Relaxed crystal structures

BiReO4(TeO3) (P21), relaxed in r2SCAN:
{"group": "P2_1", "cell": {"a": 7.068, "b": 5.189, "c": 9.36, "beta": 102.23}, "sites": [["Bi", "2a", 0.7255, 0, 0.934], ["Te", "2a", 0.8143, 0.4677, 0.2027], ["Re", "2a", 0.2344, 0.9657, 0.3802], ["O", "2a", 0.9615, 0.334, 0.0734], ["O", "2a", 0.5905, 0.3326, 0.0765], ["O", "2a", 0.7839, 0.8119, 0.1379], ["O", "2a", 0.177, 0.6498, 0.3224], ["O", "2a", 0.3244, 0.116, 0.2422], ["O", "2a", 0.4013, 0.9692, 0.5429], ["O", "2a", 0.0283, 0.1166, 0.4064]]}

WTeO6 (R32), relaxed in r2SCAN:
{"group": "R32", "cell": {"a": 5.064, "c": 26.22}, "sites": [["W", "6c", 0, 0, 0.1241], ["Te", "6c", 0, 0, 0.3742], ["O", "9d", 0.6255, 0, 0], ["O", "9e", 0.5882, 0, 0.5], ["O", "18f", 0.0031, 0.3951, 0.2502]]}

BiReO4(TeO3) (Pmn21), relaxed in r2SCAN:
{"group": "Pmn2_1", "cell": {"a": 6.995, "b": 10.199, "c": 4.959}, "sites": [["Bi", "2a", 0, 0.0406, 0], ["Re", "2a", 0, 0.405, 0.0389], ["Te", "2a", 0, 0.7993, 0.5692], ["O", "2a", 0, 0.406, 0.3839], ["O", "2a", 0, 0.5634, 0.924], ["O", "2a", 0, 0.8623, 0.2143], ["O", "4b", 0.1845, 0.9248, 0.7073], ["O", "4b", 0.1996, 0.3171, 0.9278]]}

WTeO5 (Pc), relaxed in r2SCAN:
{"group": "Pc", "cell": {"a": 6.617, "b": 6.505, "c": 4.827, "beta": 103.93}, "sites": [["W", "2a", 0.005, 0.1507, 0.75], ["Te", "2a", 0.5064, 0.3102, 0.7707], ["O", "2a", 0.173, 0.9208, 0.6049], ["O", "2a", 0.8399, 0.9209, 0.8895], ["O", "2a", 0.1937, 0.337, 0.6663], ["O", "2a", 0.8225, 0.3401, 0.8348], ["O", "2a", 0.5033, 0.4083, 0.3938]]}

LuIrTeO6 (P312), relaxed in HSE06:
{"group": "P312", "cell": {"a": 5.2, "c": 4.723}, "sites": [["Lu", "1a", 0, 0, 0], ["Ir", "1d", "1/3", "2/3", 0.5], ["Te", "1f", "2/3", "1/3", 0.5], ["O", "6l", 0.3605, 0.0152, 0.2771]]}

LuCoTeO6 (P312), relaxed in HSE06:
{"group": "P312", "cell": {"a": 4.975, "c": 4.821}, "sites": [["Lu", "1a", 0, 0, 0], ["Co", "1d", "1/3", "2/3", 0.5], ["Te", "1f", "2/3", "1/3", 0.5], ["O", "6l", 0.3605, -0.0017, 0.2819]]}

LuCoTeO6 (P312), relaxed in r2SCAN:
{"group": "P312", "cell": {"a": 4.988, "c": 4.798}, "sites": [["Lu", "1a", 0, 0, 0], ["Co", "1d", "1/3", "2/3", 0.5], ["Te", "1f", "2/3", "1/3", 0.5], ["O", "6l", 0.3589, -0.0031, 0.2795]]}
